Relaxed structures: amorphous Ga11Se84Te5

A learned potential made each cell by melting and quenching, and DFT then relaxed it at 0 K.

A cell of the glass, with its volume free (Ga12Se87Te5), relaxed in r2SCAN+rVV10:
104
Lattice="14.5904 0 0 0 14.5904 0 0 0 14.5904" pbc="T T T"
Se 10.005 13.207 0.03
Se 7.084 0.808 0.125
Se 7.253 4.091 0.153
Se 13.218 0.102 0.257
Se 1.342 10.036 0.561
Se 4.974 4.243 0.797
Se 13.5 7.273 0.835
Ga 1.093 14.448 0.789
Se 10.052 2.415 0.962
Ga 12.439 2.227 1.08
Se 9.97 6.851 1.112
Se 2.058 2.005 1.221
Se 0.425 5.491 1.16
Se 6.105 13.582 1.364
Se 14.264 11.468 1.564
Se 5.47 7.621 1.969
Se 6.249 9.844 2.081
Se 9.493 8.904 2.198
Se 10.831 13.161 2.231
Se 4.275 11.092 2.429
Se 1.121 12.942 2.662
Te 2.04 6.05 3.038
Se 13.502 2.822 3.159
Se 9.459 2.95 3.189
Se 9.085 11.978 3.266
Se 7.356 13.571 3.344
Se 4.343 0.549 3.689
Se 11.98 6.109 3.839
Se 13.524 0.511 3.973
Se 5.845 2.289 3.97
Se 7.372 5.502 4.031
Ga 11.447 3.779 4.161
Se 5.332 6.843 4.174
Se 0.809 9.672 4.313
Se 9.147 8.533 4.518
Se 4.085 11.073 4.768
Se 2.496 1.295 5.041
Se 1.089 4.942 5.126
Se 2.912 9.057 5.095
Se 11.309 9.211 5.244
Se 11.633 0.256 5.279
Se 7.62 1.48 5.484
Se 7.869 4.858 6.19
Te 12.137 6.441 6.348
Se 14.39 10.354 6.334
Se 14.431 12.662 6.443
Se 11.239 3.749 6.531
Se 0.154 6.484 6.639
Se 6.733 10.037 6.866
Se 3.675 1.319 7.043
Ga 12.29 1.557 7.196
Se 8.795 6.72 7.39
Se 0.015 1.976 7.489
Se 5.251 6.211 7.581
Se 6.926 1.226 7.653
Se 3.533 3.588 7.661
Se 5.088 8.692 7.704
Se 11.276 9.668 7.695
Se 6.732 13.435 8.028
Se 9.807 11.439 8.094
Se 1.549 13.316 8.117
Te 3.235 11.565 8.244
Se 10.893 0.615 8.838
Se 3.33 6.449 8.912
Se 7.988 10.243 8.904
Se 13.756 7.695 9.409
Ga 14.344 2.664 9.741
Se 12.234 4.04 9.72
Ga 8.37 5.833 9.675
Se 13.647 11.363 9.697
Se 8.271 3.491 9.849
Ga 3.247 3.033 10.012
Se 3.289 0.668 10.339
Ga 10.361 2.438 10.275
Se 12.441 9.426 10.299
Se 6.377 13.848 10.343
Se 2.273 9.981 10.375
Se 10.243 7.184 10.682
Se 1.271 4.137 10.82
Se 6.808 7.211 10.916
Se 14.131 0.571 11.023
Ga 4.635 6.261 10.992
Se 5.095 3.892 11.312
Se 0.706 11.542 11.337
Se 4.357 10.528 11.377
Te 12.229 5.943 11.529
Se 8.216 13.115 11.587
Ga 1.75 0.636 12.154
Se 8.742 9.488 12.25
Se 10.328 1.247 12.377
Se 3.148 7.206 12.649
Ga 12.64 1.266 12.749
Se 7.331 11.278 12.826
Se 5.34 0.788 13.173
Se 4.335 9.082 13.313
Se 11.399 11.867 13.302
Se 10.925 4.629 13.41
Se 1.841 2.777 13.518
Ga 4.355 2.996 13.459
Se 2.092 13.366 13.54
Se 13.11 3.575 13.662
Se 10.605 9.709 13.721
Te 8.109 6.376 13.935
Se 14.48 8.761 13.882

A cell of the glass, with its volume free (Ga10Se82Te5), relaxed in r2SCAN+rVV10:
97
Lattice="14.3483 0 0 0 14.3483 0 0 0 14.3483" pbc="T T T"
Se 5.195 0.141 0.103
Se 11.544 9.177 0.136
Se 13.131 5.984 0.465
Te 14.059 9.427 0.597
Se 11.592 2.696 0.767
Se 13.689 3.747 0.871
Se 3.273 8.646 0.851
Se 2.571 4.222 1.36
Se 1.034 0.719 1.573
Se 6.446 4.047 1.562
Ga 12.029 12.823 1.574
Se 13.956 11.47 2.108
Se 10.433 9.249 2.187
Ga 5.035 13.893 2.441
Se 9.983 11.622 2.473
Se 9.957 5.486 2.599
Se 8.998 1.684 2.81
Ga 4.479 3.604 2.756
Se 2.34 7.724 2.806
Se 3.704 11.805 2.86
Ga 11.358 2.062 3.09
Ga 8.187 3.946 3.185
Se 7.183 13.258 3.298
Se 5.409 10.254 3.412
Se 12.434 14.25 3.495
Se 4.229 1.377 3.79
Se 12.778 7.541 3.794
Ga 1.786 1.112 3.862
Se 4.294 7.048 4.005
Se 8.891 7.014 4.075
Ga 10.914 12.627 4.615
Se 3.945 4.857 4.727
Ga 8.103 0.633 4.77
Se 11.853 3.537 4.883
Se 1.132 3.101 5.046
Ga 6.385 11.747 5.079
Se 1.117 13.52 5.095
Se 13.832 6.232 5.259
Ga 3.148 12.377 5.272
Se 7.752 4.237 5.532
Se 10.668 8.095 5.463
Se 12.283 11.079 5.798
Se 6.689 2.182 6.023
Se 13.491 2.242 5.981
Se 7.023 8.533 6.105
Se 0.889 8.011 6.239
Se 9.471 13.661 6.188
Se 3.152 10.14 6.289
Se 8.138 10.65 6.269
Se 5.065 13.254 6.381
Se 2.622 6.738 7.101
Se 11.314 6.783 7.139
Se 12.687 12.727 7.471
Se 0.525 12.119 7.99
Te 7.984 7.265 8.126
Se 2.588 2.417 8.165
Se 10.33 3.779 8.175
Se 3.879 11.017 8.357
Se 7.38 1.037 8.537
Se 13.107 8.994 8.809
Se 10.803 1.595 8.852
Se 5.77 6.483 9.044
Se 1.124 4.018 9.06
Se 2.218 6.07 9.317
Se 13.106 1.943 9.395
Se 3.218 9.215 9.784
Se 0.217 10.615 9.802
Se 6.119 2.48 9.881
Se 9.092 4.697 10.006
Se 8.673 11.968 9.976
Te 3.827 1.353 10.139
Se 5.223 8.264 10.51
Se 10.938 12.424 10.541
Se 11.66 8.689 10.633
Se 7.471 13.846 10.559
Se 12.207 6.453 11.125
Se 14.22 13.742 11.173
Se 13.467 1.64 11.664
Se 9.527 1.831 11.898
Se 10.386 4.027 11.862
Se 5.208 11.616 12.002
Se 4.046 3.89 12.162
Se 2.963 11.124 12.308
Se 6.783 6.055 12.622
Se 14.009 6.443 12.662
Se 10.891 11.931 12.828
Se 8.071 9.49 13.22
Se 0.064 12.622 13.183
Se 2.968 7.306 13.312
Se 7.939 2.266 13.61
Se 4.64 5.56 13.709
Se 2.309 12.855 13.87
Se 6.374 10.946 13.975
Se 11.296 14.025 13.976
Te 7.699 14.141 14.085
Te 2.365 2.202 14.224
Se 7.834 7.378 14.222

A cell of the glass, with its volume free (Ga12Se86Te5), relaxed in r2SCAN+rVV10:
103
Lattice="14.6286 0 0 0 14.6286 0 0 0 14.6286" pbc="T T T"
Se 13.909 2.608 0.215
Se 9.211 3.786 0.232
Se 11.719 14.539 0.336
Se 4.405 6.274 0.403
Se 13.751 13.312 0.498
Te 4.52 0.479 0.567
Ga 0.577 0.675 0.679
Se 2.216 11.571 0.742
Se 8.955 1.585 0.948
Se 8.367 12.833 0.929
Se 13.861 6.462 1.356
Se 11.904 9.891 1.934
Ga 13.791 4.154 2.021
Se 8.216 10.823 2.192
Se 6.974 4.59 2.346
Se 5.524 13.206 2.251
Se 2.009 0.25 2.512
Se 3.642 6.175 2.661
Se 8.438 6.384 2.78
Se 1.913 7.675 2.85
Se 1.2 11.003 2.825
Se 6.827 8.109 2.892
Se 9.365 1.914 3.345
Se 11.75 4.398 3.392
Ga 12.617 6.721 3.358
Se 1.132 3.816 3.468
Se 10.933 8.431 3.517
Se 2.854 9.712 3.815
Se 8.749 14.392 4.02
Se 6.382 14.346 4.113
Ga 0.816 1.499 4.202
Se 13.131 0.974 4.262
Se 8.699 11.212 4.486
Se 6.831 4.235 4.713
Se 5.517 7.732 4.809
Te 4.813 2.672 4.936
Se 12.827 12.557 5.063
Ga 12.268 2.941 5.302
Se 14.061 7.18 5.306
Ga 0.671 5.089 5.457
Se 6.612 11.127 5.556
Se 13.1 10.313 5.745
Se 2.17 1.142 6.181
Se 10.155 2.364 6.273
Se 2.751 5.903 6.304
Se 10.31 6.38 6.404
Se 6.658 8.971 6.467
Se 1.421 13.539 6.524
Se 3.737 3.874 6.916
Se 13.746 3.941 7.001
Ga 12.653 6.158 7.031
Ga 9.457 4.333 7.477
Se 10.214 10.188 7.545
Se 0.095 10.37 7.496
Te 12.111 13.338 7.457
Se 7.174 5.002 7.596
Se 14.487 14.313 8.075
Ga 10.373 7.909 8.435
Se 7.841 1.146 8.526
Se 8.292 10.819 8.75
Se 11.587 1.07 8.985
Se 12.573 7.192 9.164
Se 5.63 1.597 9.295
Ga 6.1 3.964 9.441
Se 13.444 10.071 9.411
Se 3.408 9.603 9.54
Se 1.57 2.362 9.625
Se 10.602 4.006 9.634
Se 5.456 8.514 9.872
Te 9.035 12.993 9.88
Se 8.627 7.661 10.027
Se 4.033 5.055 10.118
Se 1.923 12.929 10.088
Se 12.862 12.304 10.319
Ga 8.896 2.336 10.361
Se 5.819 12.314 10.687
Ga 9.239 5.581 10.942
Se 3.371 2.976 10.999
Se 3.562 11.461 11.097
Se 10.856 11.582 11.231
Se 11.837 0.878 11.298
Se 14.555 2.521 11.283
Se 13.71 4.697 11.275
Se 7.467 3.967 11.497
Se 1.536 7.501 11.617
Se 9.589 0.663 11.996
Se 5.248 7.473 11.967
Te 0.607 13.183 12.327
Se 0.63 9.483 12.435
Se 0.535 5.751 12.836
Se 10.579 6.066 12.889
Se 6.527 12.456 12.927
Se 6.231 0.162 13.23
Se 2.092 0.398 13.32
Se 9.626 9.512 13.389
Se 11.235 3.941 13.547
Se 5.975 9.135 13.539
Se 3.658 4.262 14.109
Se 2.387 9.619 14.145
Se 7.886 8.158 14.402
Se 10.416 12.645 14.383
Se 5.537 2.902 14.453
Se 11.557 8.812 14.518

A cell of the glass, with its volume free (Ga10Se82Te5), relaxed in r2SCAN+rVV10:
97
Lattice="14.308 0 0 0 14.308 0 0 0 14.308" pbc="T T T"
Se 0.411 13.414 0.302
Se 2.225 5.212 0.508
Se 10.059 2.681 0.568
Se 11.244 12.001 0.587
Se 13.828 3.096 0.924
Se 3.83 1.553 1.18
Se 3.294 7.158 1.212
Se 8.289 8.562 1.362
Se 11.329 6.171 1.532
Se 0.412 11.358 1.499
Se 7.001 3.198 1.563
Se 2.707 11.016 1.741
Se 5.4 6.13 1.883
Se 7.467 0.944 2.143
Se 10.599 4.004 2.335
Se 0.38 1.684 2.635
Se 10.07 7.73 2.682
Se 6.458 8.016 2.734
Se 10.596 11.684 2.775
Se 8.24 12.285 2.831
Se 2.846 12.872 3.254
Se 3.908 2.355 3.368
Se 0.574 7.397 3.467
Se 0.308 5.075 3.718
Ga 5.723 0.866 3.793
Se 12.584 1.399 3.774
Se 5.094 12.76 3.819
Te 13.597 12.314 4.503
Se 9.761 1.543 4.745
Se 13.11 8.314 4.714
Se 7.228 4.656 5.024
Se 3.443 8.471 5.053
Se 8.19 12.061 5.146
Se 4.147 6.248 5.27
Se 11.126 5.076 5.441
Se 5.432 9.733 5.513
Te 1.269 10.877 5.723
Se 0.898 4.588 5.919
Ga 13.377 0.976 6.008
Se 10.188 9.051 5.988
Se 1.456 0.885 6.069
Ga 8.567 14.28 6.078
Se 6.282 0.903 6.193
Se 7.571 6.608 6.307
Ga 10.291 2.983 6.515
Se 12.225 13.174 6.493
Se 14.135 8.958 6.718
Se 3.79 12.788 6.726
Ga 6.619 3.2 6.85
Ga 10.011 6.767 6.771
Ga 13.053 4.695 6.921
Se 5.072 10.908 7.465
Ga 4.064 5.784 7.598
Se 12.354 2.459 7.729
Se 8.751 9.775 7.677
Se 4.648 3.547 8.146
Se 8.63 3.468 8.233
Se 9.365 13.805 8.277
Ga 1.61 0.491 8.39
Se 12.983 6.427 8.621
Se 6.156 7.043 8.573
Se 3.826 13.783 8.822
Se 2.304 6.391 9.113
Se 10.678 6.642 9.071
Se 2.519 8.709 9.156
Se 0.647 12.707 9.254
Se 12.644 12.894 9.335
Se 10.378 10.13 9.385
Ga 8.679 1.38 9.538
Se 1.333 2.596 9.513
Se 6.267 5.489 10.283
Se 4.54 9.148 10.288
Te 11.281 3.761 10.616
Se 6.567 1.487 10.663
Se 9.157 11.632 10.739
Se 14.286 1.917 11.273
Se 10.351 1.531 11.357
Se 13.784 7.575 11.641
Se 7.505 6.848 11.834
Se 5.647 12.303 11.84
Se 12.359 12.879 11.809
Se 3.436 0.724 12.006
Se 0.005 5.241 11.967
Se 0.312 12.651 12.344
Se 2.267 5.254 12.42
Te 7.292 14.158 12.463
Se 10.824 5.311 12.594
Te 4.238 8.239 12.742
Se 8.766 10.322 12.702
Se 2.172 9.737 12.987
Se 1.618 1.721 13.053
Se 8.536 5.142 13.075
Se 3.738 12.865 13.064
Se 0.252 8.499 13.614
Se 10.855 9.992 13.667
Se 12.28 1.874 14.057
Se 5.317 2.986 14.258

A cell of the glass, with its volume free (Ga12Se86Te5), relaxed in r2SCAN+rVV10:
103
Lattice="14.6376 0 0 0 14.6376 0 0 0 14.6376" pbc="T T T"
Ga 4.4 1.493 0.012
Se 10.659 1.295 0.269
Se 6.877 1.573 0.267
Ga 7.063 4.03 0.613
Se 4.586 10.22 0.603
Se 9.215 5.022 0.95
Se 14.593 6.881 1.017
Te 11.381 12.786 1.131
Se 0.388 10.8 1.38
Se 14.19 4.632 1.534
Se 8.99 9.748 1.454
Se 12.611 7.945 1.707
Se 0.737 13.096 1.761
Se 12.304 1.485 1.867
Se 3.657 4.175 1.999
Se 3.486 1.84 2.197
Te 3.193 13.076 2.285
Se 5.859 4.657 2.624
Se 5.501 9.778 2.714
Se 7.506 10.945 2.927
Se 12.065 11.171 2.902
Se 7.781 14.368 3.2
Se 8.757 1.872 3.496
Se 0.754 4.55 3.61
Se 8 7.363 3.556
Se 10.974 1.413 3.952
Se 10.418 4.491 4.043
Se 10.14 6.824 4.319
Se 10.59 12.233 4.53
Se 3.651 6.681 4.575
Se 14.522 8.174 4.578
Se 0.329 11.863 4.839
Se 2.696 12.093 4.846
Se 13.768 3.547 4.97
Se 3.388 9.078 5.089
Se 7.503 13.519 5.349
Se 2.669 2.172 5.514
Se 6.825 8.154 5.451
Se 5.112 13.727 5.548
Se 13.009 6.917 5.782
Te 6.865 4.84 6.085
Se 14.542 10.025 6.163
Se 8.188 9.926 6.263
Se 6.524 2.393 6.39
Se 4.318 5.667 6.509
Ga 0.897 3.248 6.607
Se 11.008 11.374 6.632
Te 10.839 4.227 6.668
Se 10.694 1.681 7.133
Ga 4.272 1.954 7.232
Se 2.722 8.946 7.31
Se 12.429 13.244 7.337
Se 1.434 5.39 7.602
Se 4.675 14.264 7.771
Se 14.054 6.543 7.866
Se 14.592 1.691 8.213
Se 8.15 5.334 8.324
Se 4.836 8.749 8.359
Se 8.325 9.346 8.525
Se 5.282 11.048 8.752
Se 1.023 11.723 8.79
Se 9.156 1.384 8.864
Se 10.229 7.996 8.887
Se 3.775 3.287 9.233
Se 13.554 12.749 9.276
Se 11.816 9.603 9.536
Se 11.499 4.483 9.615
Ga 13.355 3.045 9.804
Ga 1.658 2.254 9.896
Se 6.396 5.694 9.903
Se 1.366 7.93 10.275
Ga 10.45 2.505 10.55
Se 0.816 10.24 10.65
Se 6.38 0.638 10.814
Se 2.526 0.264 10.89
Se 8.644 12.586 10.888
Se 5.052 11.526 11.021
Se 7.052 7.596 11.09
Ga 4.446 1.874 11.229
Se 0.521 3.948 11.178
Se 12.455 1.242 11.255
Se 3.425 7.669 11.294
Se 11.074 10.361 11.669
Se 7.184 11.033 11.892
Se 8.93 3.288 12.216
Ga 7.767 1.16 12.643
Se 9.447 14.012 12.58
Ga 13.733 2.671 12.836
Se 0.051 12.683 12.783
Se 3.862 3.223 13.085
Se 8.014 6.701 13.083
Ga 1.584 14.529 13.161
Se 12.534 9.509 13.271
Se 6.078 5.326 13.417
Se 12.518 4.585 13.555
Se 2.762 7.292 13.616
Te 1.391 10.717 13.651
Ga 10.456 3.582 14.143
Se 3.728 13.838 14.127
Se 0.464 1.58 14.409
Se 11.254 7.86 14.437
Se 4.761 7.805 14.626
Se 9.391 11.464 14.594

A cell of the glass, with its volume free (Ga10Se82Te5), relaxed in r2SCAN+rVV10:
97
Lattice="14.358 0 0 0 14.358 0 0 0 14.358" pbc="T T T"
Se 3.392 2.566 0.245
Se 9.195 11.269 0.213
Se 11.374 2.523 0.346
Se 0.444 0.174 0.735
Se 6.645 1.801 0.662
Se 5.817 7.355 0.891
Se 8.661 5.882 1.249
Ga 3.163 4.669 1.306
Se 0.772 5.127 1.462
Se 9.703 9.615 1.696
Se 8.141 0.448 1.778
Se 10.966 5.54 1.834
Ga 2.245 1.372 1.91
Se 4.875 10.921 2.012
Se 12.895 2.348 2.189
Se 11.834 12.596 2.246
Se 13.15 8.549 2.41
Ga 0.647 7.084 2.841
Se 0.948 11.41 2.834
Se 2.618 8.53 2.854
Se 9.477 2.002 3.041
Ga 4.77 7.277 2.99
Te 14.074 13.687 2.997
Se 6.8 11.699 3.196
Se 3.857 14.336 3.27
Se 11.448 7.248 3.392
Ga 3.201 12.025 3.397
Se 4.305 4.911 3.465
Se 8.043 9.83 3.604
Se 1.375 2.586 3.789
Se 7.945 3.569 3.828
Se 12.076 3.659 4.057
Se 10.786 12.653 4.317
Se 5.966 7.993 4.918
Ga 2.623 1.05 5.147
Se 0.513 6.18 5.122
Ga 2.56 8.999 5.272
Ga 2.869 5.381 5.373
Se 11.681 10.751 5.373
Se 13.158 2.141 5.549
Se 3.705 11.096 5.643
Se 7.655 2.982 6.086
Se 0.466 8.389 6.226
Se 0.938 14.064 6.211
Se 4.104 7.388 6.326
Se 4.228 2.11 6.55
Se 11.372 7.493 6.945
Se 2.631 3.748 7.108
Se 11.56 1.705 7.225
Ga 2.227 12.355 7.168
Se 9.341 4.076 7.282
Te 12.724 12.069 7.396
Se 8.368 13.61 7.41
Se 6.988 11.818 7.478
Se 0.499 10.776 7.984
Se 8.209 6.058 8.103
Se 10.012 9.122 8.061
Se 12.688 6.587 8.634
Te 5.927 5.171 8.651
Se 3.881 13.003 8.779
Se 7.355 0.923 8.907
Se 2.439 6.277 8.943
Se 12.568 2.825 9.064
Se 11.455 10.476 9.194
Se 2.4 8.597 9.491
Se 11.44 4.801 9.566
Se 7.409 10.714 9.655
Se 2.748 0.423 9.807
Se 9.356 1.768 9.781
Se 13.47 13.999 9.892
Se 0.849 5.167 10.232
Se 8.442 12.416 10.818
Te 4.491 8.447 10.983
Se 5.655 4.913 11.152
Se 11.678 13.301 11.197
Te 1.3 13.655 11.539
Se 6.048 2.614 11.586
Se 6.639 13.667 11.649
Se 10.609 8.329 11.743
Se 10.21 0.721 11.764
Se 4.373 10.75 11.876
Se 0.189 9.467 11.978
Se 1.876 4.33 12.19
Se 8.422 8.025 12.487
Se 12.643 5.567 12.916
Se 12.863 3.217 13.037
Se 7.849 2.597 13.084
Se 8.448 5.768 13.282
Se 1.564 8.149 13.372
Ga 0.575 5.942 13.482
Se 12.994 10.447 13.461
Se 7.127 10.589 13.598
Se 3.367 13.369 13.553
Se 11.784 8.473 13.83
Se 2.919 11.149 13.807
Se 6.378 12.826 13.895
Se 4.114 6.21 14.063
